Relaxed structures: amorphous Ge37As22Te30S11

A learned potential made each cell by melting and quenching, and DFT then relaxed it at 0 K.

A cell of the glass, with its volume free (22 As, 37 Ge, 11 S and 30 Te atoms), relaxed in r2SCAN+rVV10:
100
Lattice="14.2179 0 0 0 14.2179 0 0 0 14.2179" pbc="T T T"
Te 6.491 6.888 0.28
S 5.529 10.506 0.331
Ge 14.006 11.714 0.264
As 12.092 3.343 0.409
As 9.564 0.352 0.503
Ge 4.592 5.065 0.768
As 12.619 0.842 0.856
Te 2.257 10.837 0.88
Ge 7.575 13.204 1.09
Te 0.11 6.638 1.24
Ge 2.732 6.725 1.28
Ge 14.203 4.033 1.396
As 10.912 12.615 1.359
As 8.867 5.289 1.841
Te 0.743 0.247 1.939
Te 5.287 14.044 2.035
Ge 7.503 9.169 2.114
As 10.866 3.884 2.525
Ge 9.904 1.625 2.641
S 11.322 7.742 2.827
Te 8.867 11.599 2.781
Ge 9.105 7.441 3.127
Te 4.921 4.168 3.213
Te 3.646 7.777 3.43
Ge 1.522 9.42 3.39
Ge 7.513 4.133 3.534
S 7.872 1.892 3.569
As 11.72 0.593 3.944
Te 0.524 3.57 3.89
Te 12.727 11.228 3.924
S 6.386 9.892 4.086
Ge 12.195 8.798 4.613
Te 2.425 11.607 4.849
Ge 12.276 2.961 5.003
S 4.034 0.955 5.121
Te 0.091 7.337 5.081
As 5.825 13.813 5.333
Ge 8.587 7.394 5.55
As 10.125 13.764 5.511
As 6.275 8.369 5.775
Te 8.247 4.857 5.945
Ge 14.147 12.134 6.081
Te 14.201 1.259 6.257
As 9.355 1.746 6.402
Ge 4.431 12.15 6.548
Te 10.762 8.191 6.84
Ge 7.069 1.058 7.029
Te 2.369 5.238 7.05
As 5.612 3.026 7.13
Ge 3.714 1.453 7.323
S 2.675 8.767 7.365
Ge 5.912 10.309 7.413
Ge 1.718 2.832 7.622
Ge 0.429 8.171 7.585
Te 8.407 11.301 7.564
Ge 10.712 0.276 7.788
Te 12.472 4.792 7.95
Te 13.326 10.384 8.006
As 13.032 0.443 8.513
Te 3.204 13.384 8.5
Te 5.876 6.453 8.736
Ge 0.506 5.987 9.015
Ge 9.083 9.015 9.012
As 9.348 5.931 9.068
S 7.09 0.331 9.153
Ge 8.993 13.395 9.167
Ge 6.399 3.927 9.291
Ge 12.883 2.691 9.448
Ge 3.261 8.981 9.48
S 5.299 9.941 9.565
As 8.758 3.747 10.032
Te 1.136 2.913 10.174
As 7.692 7.25 10.395
Ge 11.27 6.685 10.592
S 3.233 7.051 10.631
As 10.915 9.242 10.697
S 1.746 10.085 10.707
Te 4.501 3.225 10.954
Te 11.369 2.152 11.481
As 8.034 11.036 11.525
As 11.613 12.377 11.581
As 9.298 13.185 11.57
Te 13.782 6.619 11.907
Ge 1.651 8.134 11.873
Te 5.138 13.532 11.966
Ge 8.149 5.105 12.064
Te 0.935 13.59 12.074
Ge 12.713 0.164 12.624
As 9.42 9.389 12.7
Te 10.469 5.981 13.017
As 5.19 8.851 13.088
Ge 6.714 11.993 13.341
Ge 5.173 3.108 13.475
Te 1.539 3.427 13.588
Ge 11.038 11.045 13.587
Te 7.721 2.948 13.653
Ge 2.868 8.591 13.928
S 12.894 9.799 13.915
Ge 4.453 0.759 13.987
Ge 1.988 0.871 13.983

A cell of the glass, with its volume free (22 As, 37 Ge, 11 S and 30 Te atoms), relaxed in r2SCAN+rVV10:
100
Lattice="14.1385 0 0 0 14.1385 0 0 0 14.1385" pbc="T T T"
As 2.399 13.93 0.254
Ge 11.009 9.024 0.827
Ge 8.014 12.024 0.805
Te 4.271 6.923 0.869
Te 8.546 1.883 0.965
Ge 5.912 2.931 1.09
Ge 4.756 13.712 1.153
Te 2.459 10.571 1.497
As 9.186 7.476 1.593
Te 6.606 10.036 1.651
Te 2.444 3.69 1.932
Te 10.872 5.496 1.952
Te 0.522 6.987 2.135
Te 13.1 9.897 2.158
As 11.518 13.91 2.171
Ge 9.042 13.754 2.274
Ge 4.682 11.59 2.437
Te 6.946 5.01 2.601
Te 1.221 13.769 2.62
S 5.215 1.202 2.732
Ge 2.88 8.065 2.988
Ge 9.178 3.576 3.148
Ge 1.119 2.075 3.542
As 13.055 3.218 3.547
Ge 11.836 11.84 3.507
Ge 7.277 1.66 4.307
As 10.766 8.329 4.264
Te 3.609 5.529 4.417
S 8.272 13.723 4.362
Te 9.668 10.708 4.474
Te 11.366 1.743 4.942
As 13.576 5.234 4.916
Ge 4.34 0.344 5.046
Te 5.216 11.671 5.009
Ge 2.377 11.715 5.299
Ge 6.193 5.057 5.366
As 13.466 12.282 5.399
As 12.951 8.518 5.481
Te 6.735 7.743 5.641
Te 1.969 2.049 5.994
Ge 1.675 4.668 5.955
Ge 9.279 7.406 6.029
Te 9.708 4.81 6.098
S 5.929 1.506 6.172
Te 2.43 9.176 6.296
Ge 12.226 14.056 6.65
As 12.593 10.511 6.898
As 12.206 4.755 6.992
Te 9.879 13.189 7.445
Ge 12.283 7.196 7.465
Ge 4.433 10.703 7.809
Te 2.553 12.883 7.864
As 10.205 8.361 8.107
Ge 0.575 9.929 8.056
Te 2.284 5.525 8.331
S 13.45 0.683 8.398
As 4.166 3.625 8.456
As 6.186 5.005 8.475
Te 7.36 10.072 8.754
S 6.173 13.483 8.828
Te 14.025 7.716 9.306
S 8.959 2.522 9.509
Te 9.359 6.539 9.749
Ge 5.011 6.916 9.702
Ge 4.398 0.463 9.795
Ge 1.532 11.364 9.873
Ge 10.571 13.508 9.863
As 10.963 3.514 10.009
Ge 12.06 1.281 10.105
Te 3.591 9.623 10.171
Ge 7.486 3.98 10.408
Ge 7.198 7.982 10.376
Ge 6.935 12.103 10.367
Te 12.24 11.44 10.714
S 1.435 1.05 10.896
Ge 3.951 3.812 10.891
Te 13.99 4.588 11.062
As 8.894 12.981 11.508
As 9.808 10.659 11.605
S 3.811 13.198 11.612
Te 5.873 2.222 11.665
S 4.428 5.862 11.667
Ge 1.801 3.084 11.827
Ge 13.604 0.697 11.957
As 5.391 11.781 12.308
As 10.638 3.604 12.514
S 7.452 8.563 12.565
As 8.443 4.665 12.727
Te 11.627 7.702 12.708
Te 1.105 8.621 12.803
As 13.417 12.516 12.866
Ge 9.032 7.052 13.244
Ge 12.56 5.053 13.445
Ge 3.644 9.181 13.579
As 6.601 13.562 13.605
S 13.547 1.871 13.909
As 11.282 13.238 13.902
Ge 1.761 6.221 13.953
Ge 10.107 11.1 13.985
Ge 1.677 2.168 14.108

A cell of the glass, with its volume free (22 As, 37 Ge, 11 S and 30 Te atoms), relaxed in r2SCAN+rVV10:
100
Lattice="14.2146 0 0 0 14.2146 0 0 0 14.2146" pbc="T T T"
Ge 11.199 11.391 0.053
Ge 13.196 7.023 0.525
Te 5.58 13.207 0.456
Te 11.041 8.802 0.59
Te 5.858 6.566 0.876
Te 13.2 3.412 0.95
Te 7.619 9.963 1.365
As 7.432 3.568 1.549
As 5.049 4.137 1.593
As 2.391 9.081 1.57
Ge 11.758 0.447 1.843
Te 2.245 11.731 1.841
Te 3.097 1.446 1.86
Ge 13.869 11.26 1.935
As 14.212 8.779 2.08
Ge 5.241 11.034 2.157
Te 10.393 12.381 2.404
Te 7.587 1.223 2.778
S 13.634 0.121 3.034
S 10.497 3.864 3.004
Ge 6.781 7.741 3.108
Ge 10.14 1.676 3.302
S 8.898 6.857 3.339
Ge 8.424 4.697 3.544
As 13.408 5.789 3.636
Ge 1.316 2.471 3.658
Ge 12.731 12.353 3.929
Te 1.745 5.377 4.002
As 13.872 8.089 4.427
Te 5.659 12.638 4.456
Te 5.193 6.138 4.708
Te 11.516 9.193 4.722
Ge 2.984 13.564 4.726
Te 3.332 9.141 5.209
Te 3.748 2.008 5.268
Ge 12.783 4.16 5.53
S 10.402 1.422 5.622
As 1.322 10.775 5.775
As 8.204 3.861 5.893
S 9.57 12.381 6.005
Te 7.5 9.394 6.155
Ge 8.393 0.285 6.345
Ge 5.194 10.75 6.25
Ge 11.678 13.62 6.328
Te 0.155 0.94 6.366
Ge 10.476 4.763 6.463
Ge 1.629 4.942 6.733
Ge 6.627 5.537 6.756
As 12.391 10.623 6.781
Ge 2.056 2.509 7.197
S 13.765 5.442 7.281
S 10.181 6.88 7.256
Te 2.474 12.571 7.346
As 0.124 9.243 7.425
Ge 8.79 11.304 7.98
Ge 6.688 7.693 8.074
S 10.84 9.959 8.324
Te 5.555 14.106 8.349
Ge 12.837 2.051 8.425
S 10.721 3.558 8.41
Ge 3.226 5.834 8.482
Te 5.291 4.195 8.581
Ge 4.622 11.508 8.625
Ge 8.481 2.965 8.722
As 11.696 14.025 8.825
Te 4.285 8.195 9.005
Te 9.124 0.287 9.109
Ge 9.69 6.597 9.409
Ge 2.605 2.38 9.674
Te 0.228 10.556 9.685
As 8.231 8.51 9.812
Ge 4.296 0.742 10.466
Ge 11.887 10.308 10.488
Ge 8.957 4.518 10.636
Ge 2.401 4.709 10.554
Te 0.245 1.663 10.789
Te 11.764 7.469 10.897
As 0.087 4.31 11.331
Te 2.743 13.024 11.374
S 6.622 11.612 11.548
Te 6.124 1.874 12.014
As 7.542 7.964 12.092
As 10.879 4.224 12.175
As 7.427 5.464 12.335
Te 9.854 12.308 12.276
As 3.867 5.583 12.362
Ge 4.638 11.779 12.592
Te 10.233 1.761 12.683
As 0.7 7.311 12.836
Ge 9.886 7.554 12.803
Te 4.191 9.268 12.823
Ge 4.49 3.427 13.425
As 2.517 1.926 13.547
As 1.658 9.505 13.457
Ge 0.988 3.86 13.613
Ge 7.644 11.803 13.585
Ge 12.644 1.104 13.774
As 9.436 5.379 13.846
S 13.335 11.855 13.98
As 2.217 5.897 14.194

A cell of the glass, with its volume free (22 As, 37 Ge, 11 S and 30 Te atoms), relaxed in r2SCAN+rVV10:
100
Lattice="14.0743 0 0 0 14.0743 0 0 0 14.0743" pbc="T T T"
Ge 3.382 8.127 0.124
Te 13.52 14 0.06
As 10.601 5.133 0.202
Ge 4.733 4.053 0.351
As 12.478 8.211 0.373
As 8.579 9.599 0.461
Ge 10.207 2.686 0.552
Ge 3.063 5.809 0.861
Ge 1.991 10.131 0.886
Te 4.264 1.502 0.955
Ge 11.935 12.141 1.014
Ge 7.855 1.748 1.06
As 7.059 4.245 1.155
Te 9.414 12.924 1.177
Te 5.708 8.322 1.354
As 0.158 3.413 1.469
Te 10.366 8.479 1.995
As 14.059 9.114 2.044
Te 5.836 12.546 2.54
Te 12.795 5.302 2.628
Te 11.672 1.931 2.705
S 2.885 9.776 3.032
Ge 7.07 5.983 3.102
Ge 0.61 7.008 3.195
Ge 3.28 1.745 3.337
Ge 1.788 3.695 3.271
As 2.837 5.954 3.269
Te 1.669 13.66 3.428
Te 12.609 11.449 3.478
Ge 3.674 11.736 3.698
Ge 9.246 13.226 3.805
Te 7.917 1.486 3.953
Te 9.527 5.476 4.181
Ge 10.09 2.992 4.548
Te 7.713 9.161 4.565
Ge 7.291 11.774 4.594
As 11.532 13.588 4.764
Te 5.639 4.429 4.932
S 0.745 3.288 5.226
As 0.009 6.994 5.61
Te 4.266 1.615 5.809
Te 4.047 8.245 5.967
Ge 2.597 13.695 5.978
As 3.893 11.547 6.145
S 11.291 8.821 6.247
S 0.546 10.575 6.227
As 9.456 10.207 6.331
Ge 1.41 5.093 6.363
Ge 3.889 5.696 6.541
Ge 1.526 8.556 6.649
As 6.083 12.744 6.618
Te 11.281 2.707 6.894
Ge 7.698 3.621 6.877
Ge 12.606 10.37 7.274
Te 11.326 12.633 7.286
Te 8.13 0.693 7.726
Ge 12.399 6.139 7.773
Te 0.799 13.989 7.875
S 8.776 5.795 8.018
As 6.81 8.185 8.452
Te 0.23 4.263 8.603
As 8.681 9.814 8.643
Te 5.963 2.935 8.75
Ge 6.822 11.446 8.699
Ge 10.617 4.618 8.793
S 1.609 8.154 8.832
Ge 2.424 11.816 8.78
Ge 2.678 1.706 8.894
Te 4.624 5.431 8.993
As 4.978 9.815 9.025
Te 4.44 13.682 9.363
Ge 13.466 7.807 9.45
S 12.779 9.997 9.463
Ge 8.019 6.697 10.041
Ge 9.078 1.386 10.062
Te 11.503 0.485 10.491
As 1.599 5.606 10.515
As 9.678 3.605 10.905
Ge 7.44 12.293 11.085
Te 10.228 7.737 11.168
Te 1.482 1.301 11.396
As 7.534 4.678 11.368
Ge 4.338 10.007 11.381
S 9.637 11.815 11.426
Te 2.066 11.476 11.566
As 13.888 6.802 11.72
Te 7.364 0.71 11.929
Ge 11.735 5.154 11.963
S 3.831 7.922 11.991
Ge 3.674 13.732 12.034
Ge 2.142 3.773 12.124
S 13.054 3.255 12.231
S 4.429 3.814 12.191
Ge 10.065 9.969 12.611
Ge 11.745 1.558 12.901
Te 5.978 11.252 12.985
As 7.258 7.855 13.342
As 12.391 10.409 13.314
Ge 8.295 5.603 13.55
As 1.034 4.989 13.936

A cell of the glass, with its volume free (22 As, 37 Ge, 11 S and 30 Te atoms), relaxed in r2SCAN+rVV10:
100
Lattice="14.0897 0 0 0 14.0897 0 0 0 14.0897" pbc="T T T"
As 6.109 3.298 0.015
Ge 2.404 4.306 0.287
Te 10.921 7.009 0.409
Ge 5.884 13.555 0.434
Ge 6.321 11.093 0.537
Te 0.778 2.267 0.602
Te 3.566 0.595 0.992
Ge 12.191 4.608 1.13
Te 4.237 8.962 1.31
Te 11.302 0.41 1.373
S 7.637 0.568 1.418
Ge 12.659 12.218 1.355
As 11.312 10.28 2.136
Ge 5.919 4.51 2.154
As 7.193 6.678 2.177
Ge 3.497 4.767 2.464
Ge 9.635 6.285 2.549
Te 9.942 3.702 2.589
As 1.238 10.824 2.566
As 13.428 9.137 2.891
Te 7.201 10.873 3.072
As 0.09 12.913 3.151
Te 13.891 5.147 3.345
Te 2.891 7.154 3.327
Ge 0.435 2.493 3.458
Ge 5.768 8.409 3.573
Ge 9.855 0.074 3.741
As 2.977 2.954 4.075
Te 6.841 2.965 4.121
As 3.497 13.068 4.093
As 10.593 11.649 4.158
Te 10.673 7.472 4.619
As 1.853 10.087 4.864
Ge 5.496 11.902 4.88
Te 11.847 1.55 5.012
Ge 12.848 11.921 4.986
Ge 4.754 0.901 5.176
Ge 11.691 4.889 5.177
As 13.556 9.59 5.333
S 6.713 13.684 5.419
As 1.91 12.342 5.86
Te 3.361 4.585 6.135
Ge 6.061 4.247 6.314
S 8.077 9.778 6.282
Te 6.847 6.728 6.372
As 4.7 10.225 6.597
Ge 9.658 11.412 6.577
Ge 12.452 13.692 6.658
Te 1.065 1.914 6.812
Te 9.531 4.264 7.295
Te 13.425 5.296 7.33
Ge 9.415 7.022 7.257
As 4.434 1.083 7.637
S 11.141 10.142 7.801
Te 6.703 2.262 7.944
Ge 6.698 10.42 7.934
As 3.33 11.806 7.886
Ge 13.399 8.044 8.039
S 1.679 8.116 7.964
Te 10.163 13.993 8.038
As 13.998 0.275 8.434
Ge 2.982 2.982 8.406
Ge 11.598 3.991 8.84
S 7.027 12.45 8.787
Ge 2.03 10.022 9.13
Ge 12.004 1.535 9.23
S 14.062 10.933 9.357
Te 4.618 7.145 9.503
Ge 6.691 8.691 9.666
Ge 9.906 10.187 9.723
Te 8.978 7.603 10.222
Ge 8.909 12.527 10.156
Te 7.385 4.737 10.495
S 13.27 7.455 10.512
Te 0.872 3.955 10.588
Te 2.364 0.552 10.677
Ge 4.331 12.609 10.659
Ge 1.4 6.534 11.065
Ge 13.306 9.664 11.065
Te 11.074 5.011 11.288
S 6.086 9.826 11.525
S 11.311 10.44 11.532
Ge 2.541 9.882 11.686
Te 12.054 1.175 11.846
Ge 4.415 8.317 11.802
Te 6.091 0.327 11.982
As 9.397 1.595 11.982
Ge 3.784 1.519 12.594
S 3.44 11.689 12.637
Ge 13.243 3.858 12.669
As 4.159 3.967 12.665
Ge 7.68 4.829 13.004
As 0.509 9.745 13.127
As 9.88 3.68 13.316
Te 0.239 12.356 13.44
Te 8.756 11.534 13.484
Te 0.877 6.352 13.798
As 4.871 6.938 13.817
As 7.38 7.191 13.868
Ge 9.155 14.088 13.961

A cell of the glass, with its volume free (22 As, 37 Ge, 11 S and 30 Te atoms), relaxed in r2SCAN+rVV10:
100
Lattice="14.1693 0 0 0 14.1693 0 0 0 14.1693" pbc="T T T"
Ge 9.033 3.215 0.065
Te 4.552 11.071 0.088
Ge 6.711 4.013 0.476
As 4.989 2.26 0.667
Te 11.81 7.747 0.757
Te 4.62 6.975 1.032
Te 8.069 9.216 1.084
S 12.782 0.491 1.232
As 2.075 10.825 1.172
Ge 0.004 2.253 1.455
Te 9.783 13.384 1.526
Ge 12.765 4.287 1.594
As 2.156 13.246 1.624
As 5.671 12.79 1.765
Ge 7.032 6.076 1.931
Ge 7.89 11.693 1.963
Te 10.296 3.734 2.313
Te 13.11 10.806 2.342
Te 2.372 5.377 2.387
Ge 14.023 13.23 2.48
As 5.09 1.784 3.088
Te 13.828 5.695 3.488
As 7.54 1.836 3.574
Te 5.319 9.266 3.65
Ge 2.981 10.369 3.574
Te 1.336 1.978 3.695
Ge 4.383 4.103 3.706
As 6.161 5.671 4.237
Ge 7.84 11.721 4.478
Te 11.7 1.117 4.71
Ge 13.503 9.904 4.803
As 14.116 14.154 4.776
Te 11.674 8.043 4.932
Te 2.817 12.649 4.959
Ge 7.479 3.827 5.131
As 1.624 9.129 5.214
Te 6.848 14.082 5.31
Te 10.316 12.007 5.43
S 8.117 8.622 5.48
Ge 2.635 6.791 5.892
Ge 6.453 10.182 5.978
Te 9.637 4.911 6.115
Te 3.848 3.681 6.303
Ge 10.005 9.505 6.296
Ge 3.494 0.936 6.411
S 13.424 11.363 6.474
Ge 1.578 11.063 7.021
As 6.285 2.863 7.083
Ge 11.558 1.423 7.291
S 12.608 3.433 7.349
Te 1.146 1.482 7.513
S 1.079 6.06 7.505
Ge 8.72 13.285 7.574
S 9.374 1.379 7.705
Te 4.303 7.889 7.729
As 8.077 6.255 7.754
As 12.12 6.878 8.443
S 12.573 14.106 8.672
Ge 4.078 0.265 8.778
Ge 9.833 9.414 8.761
Te 4.529 11.862 8.784
Ge 2.138 7.321 9.013
S 7.844 10.405 9.029
Te 6.982 4.251 9.093
Ge 12.498 4.616 9.272
Ge 10.859 12.796 9.3
Ge 9.849 7.054 9.392
S 0.887 9.158 9.452
As 1.927 0.749 9.883
As 1.068 12.645 10.025
Ge 11.679 10.458 10.085
Ge 7.301 13.322 10.14
Ge 13.122 8.275 10.278
Te 10.521 3.436 10.419
As 0.435 4.417 10.556
Te 5.536 1.132 10.803
As 3.106 11.587 10.943
Ge 2.967 6.68 11.291
Te 4.97 8.393 11.345
Ge 7.657 10.013 11.324
Te 9.469 0.302 11.391
Te 3.806 4.233 11.601
As 8.974 6.791 11.78
Ge 13.877 6.41 11.931
S 6.712 12.012 11.961
Te 13.602 2.57 12.145
As 14.108 13.151 12.179
As 6.301 4.73 12.277
Te 10.274 10.851 12.281
Ge 4.109 13.35 12.484
Ge 10.225 4.793 12.622
S 1.529 7.233 12.957
As 6.276 7.028 13.119
Te 14.042 10.775 13.089
Ge 9.901 8.513 13.395
Ge 1.858 14.102 13.498
As 1.564 2.395 13.724
Ge 12.346 5.543 13.669
Ge 8.672 0.708 13.881
As 6.116 0.197 14.062
